Relaxed structures from a DFT study of the aqueous equilibrium [Co(H2O)6]²⁺ + NCS⁻ ⇌ [Co(NCS)(H2O)5]⁺ + H2O; ligand, in any protonation state: thiocyanate

They can include metastable forms and fragments. Learned potentials proposed many of the starting structures.

A dissolved species (1 C, 1 Co, 10 H, 1 N, 5 O and 1 S atoms, charge +1, quartet), relaxed in B3LYP-D4 in a continuum of water:
19
pbc="F F F"
Co 0.045 0.078 -0.035
S -4.436 -1.164 1.249
C -2.926 -0.748 0.809
N -1.83 -0.446 0.49
O -0.592 1.345 -1.631
O 2.031 0.659 -0.595
O 0.141 -1.565 -1.435
O 0.917 -1.18 1.485
O 0.21 1.717 1.333
H -1.108 0.901 -2.324
H 0.117 1.817 -2.098
H 2.397 0.204 -1.371
H 2.701 0.557 0.1
H -0.111 -2.427 -1.067
H 1.006 -1.707 -1.851
H 0.285 -1.78 1.914
H 1.339 -0.693 2.212
H 0.386 2.58 0.924
H -0.573 1.852 1.891

A dissolved species (1 C, 1 Co, 8 H, 1 N, 4 O and 1 S atoms, charge +1, quartet), relaxed in B3LYP-D4 in a continuum of water:
16
pbc="F F F"
Co -0.033 0.013 0.022
S -2.643 -3.412 2.081
C -1.756 -2.248 1.385
N -1.108 -1.398 0.877
O -1.527 0.786 -1.182
O 0.419 1.114 1.715
O 1.415 -1.203 -0.817
O 1.181 1.572 -0.907
H 1.563 -2.066 -0.394
H 1.314 1.458 -1.862
H 1.248 1.62 1.739
H -1.286 1.29 -1.976
H 2.294 -0.833 -1
H 0.814 2.465 -0.81
H -2.245 0.185 -1.442
H 0.351 0.658 2.571

A dissolved species (1 C, 1 Co, 10 H, 1 N, 5 O and 1 S atoms, charge +1, quartet), relaxed in B3LYP-D4 in a continuum of water:
19
pbc="F F F"
Co 0.074 0.023 0.107
S -4.633 0.722 -0.684
C -3.045 0.493 -0.417
N -1.891 0.326 -0.223
O -0.201 -1.973 0.821
O 0.411 -0.71 -1.893
O 0.122 0.824 2.09
O 2.157 -0.344 0.468
O 0.516 2.026 -0.564
H 0.615 -2.481 0.955
H -0.773 -2.536 0.275
H -0.31 -0.523 -2.515
H 0.559 -1.669 -1.952
H 0.149 0.162 2.8
H -0.627 1.404 2.307
H 2.659 0.412 0.814
H 2.656 -0.649 -0.308
H 1.46 2.224 -0.673
H 0.103 2.27 -1.408

A dissolved species (1 C, 1 Co, 10 H, 1 N, 5 O and 1 S atoms, charge +1, quartet), relaxed in B3LYP-D4 in a continuum of water:
19
pbc="F F F"
Co -0.058 0.1 -0.045
S -1.413 -3.086 3.315
C -0.944 -2.013 2.187
N -0.603 -1.233 1.367
O -1.848 1.273 0.027
O 0.499 1.498 -1.573
O 1.898 -0.779 -0.269
O 0.722 1.425 1.466
O -0.794 -1.088 -1.664
H -2.438 1.164 -0.737
H -2.405 1.111 0.806
H 1.417 1.429 -1.881
H 0.375 2.433 -1.339
H 2.029 -1.262 -1.102
H 2.124 -1.411 0.432
H 1.197 2.199 1.124
H 1.33 1.006 2.096
H -0.582 -0.75 -2.549
H -0.505 -2.016 -1.663

A dissolved species with 12 outer waters (1 C, 1 Co, 34 H, 1 N, 17 O and 1 S atoms, charge +1, quartet), relaxed in B3LYP-D4 in a continuum of water:
55
pbc="F F F"
Co 0.349 0.223 0.355
S -4.394 1.218 0.116
C -2.8 0.884 0.267
N -1.655 0.623 0.349
O 0.046 -1.757 1.053
O 0.437 -0.433 -1.681
O 0.578 0.898 2.398
O 2.502 -0.204 0.361
O 0.619 2.271 -0.293
H 0.797 -2.36 0.87
H -0.761 -2.164 0.657
H -0.338 -0.168 -2.253
H 0.548 -1.413 -1.794
H -0.002 0.36 3.006
H 0.253 1.829 2.458
H 2.973 0.269 1.091
H 2.91 0.068 -0.49
H 1.503 2.557 -0.645
H -0.049 2.516 -0.975
O 2.432 -2.929 0.306
H 3.076 -3.443 0.816
H 2.694 -1.98 0.377
O -0.185 3.498 2.035
H 0.134 3.253 1.135
H 0.454 4.148 2.365
O 3.3 1.108 2.592
H 2.328 1.045 2.751
H 3.71 0.551 3.271
O -2.335 -2.694 0.116
H -2.781 -2.234 -0.636
H -2.463 -3.642 -0.039
O -1.394 2.905 -2.094
H -2.154 3.232 -1.587
H -1.214 3.6 -2.747
O -1.038 -0.517 4.015
H -1.745 -0.986 3.502
H -0.553 -1.218 4.475
O -1.646 0.319 -3.169
H -1.721 1.235 -2.825
H -2.388 -0.186 -2.77
O 2.957 0.431 -2.297
H 3.426 -0.11 -2.949
H 2.017 0.124 -2.294
O -3.594 -1.267 -1.899
H -4.234 -1.745 -2.45
H -4.122 -0.609 -1.399
O -3.072 -1.709 2.618
H -2.849 -2.09 1.737
H -3.503 -2.429 3.104
O 3.048 2.948 -1.274
H 3.144 2.116 -1.793
H 3.004 3.659 -1.93
O 0.867 -3.101 -1.947
H 1.515 -3.199 -1.213
H 1.364 -3.302 -2.754
